Relaxed structures: CaAg2SnS4

In CaAg2SnS4, every S atom was replaced by Se or Te. Each began in the structure of CaAg2SnS4, and the atoms and the lattice relaxed within its symmetry.

CaAg2SnS4 (I-42m), relaxed in HSE06 (VASP):
{"group": "I-42m", "cell": {"a": 6.129, "c": 11.034}, "sites": [["Ag", "4d", 0, 0.5, 0.25], ["Ca", "2a", 0, 0, 0], ["S", "8i", 0.2255, 0.2255, 0.6259], ["Sn", "2b", 0, 0, 0.5]]}

CaAg2SnS4 (I-42m), relaxed in PBEsol (VASP):
{"group": "I-42m", "cell": {"a": 6.107, "c": 10.612}, "sites": [["Ag", "4d", 0, 0.5, 0.25], ["Ca", "2a", 0, 0, 0], ["S", "8i", 0.2277, 0.2277, 0.6313], ["Sn", "2b", 0, 0, 0.5]]}

CaAg2SnSe4 (I-42m), relaxed in HSE06 (VASP):
{"group": "I-42m", "cell": {"a": 6.392, "c": 11.607}, "sites": [["Ag", "4d", 0, 0.5, 0.25], ["Ca", "2a", 0, 0, 0], ["Se", "8i", 0.227, 0.227, 0.6285], ["Sn", "2b", 0, 0, 0.5]]}

CaAg2SnSe4 (I-42m), relaxed in PBEsol (VASP):
{"group": "I-42m", "cell": {"a": 6.372, "c": 11.196}, "sites": [["Ag", "4d", 0, 0.5, 0.25], ["Ca", "2a", 0, 0, 0], ["Se", "8i", 0.2294, 0.2294, 0.6338], ["Sn", "2b", 0, 0, 0.5]]}

CaAg2SnTe4 (I-42m), relaxed in PBEsol (VASP):
{"group": "I-42m", "cell": {"a": 6.758, "c": 12.164}, "sites": [["Ag", "4d", 0, 0.5, 0.25], ["Ca", "2a", 0, 0, 0], ["Sn", "2b", 0, 0, 0.5], ["Te", "8i", 0.231, 0.231, 0.6382]]}

CaAg2SnSe4 (I-42m), held on the lattice of CaAg2SnS4, relaxed in HSE06 (VASP):
{"group": "I-42m", "cell": {"a": 6.129, "c": 11.032}, "sites": [["Ag", "4d", 0, 0.5, 0.25], ["Ca", "2a", 0, 0, 0], ["Se", "8i", 0.2309, 0.2309, 0.6309], ["Sn", "2b", 0, 0, 0.5]]}

CaAg2SnSe4 (I-42m), held on the lattice of CaAg2SnS4, relaxed in PBEsol (VASP):
{"group": "I-42m", "cell": {"a": 6.107, "c": 10.612}, "sites": [["Ag", "4d", 0, 0.5, 0.25], ["Ca", "2a", 0, 0, 0], ["Se", "8i", 0.2335, 0.2335, 0.6344], ["Sn", "2b", 0, 0, 0.5]]}

CaAg2SnSe4 (I-42m), held on the lattice of CaAg2SnS4, relaxed in r2SCAN (VASP):
{"group": "I-42m", "cell": {"a": 6.168, "c": 10.765}, "sites": [["Ag", "4d", 0, 0.5, 0.25], ["Ca", "2a", 0, 0, 0], ["Se", "8i", 0.2317, 0.2317, 0.6323], ["Sn", "2b", 0, 0, 0.5]]}
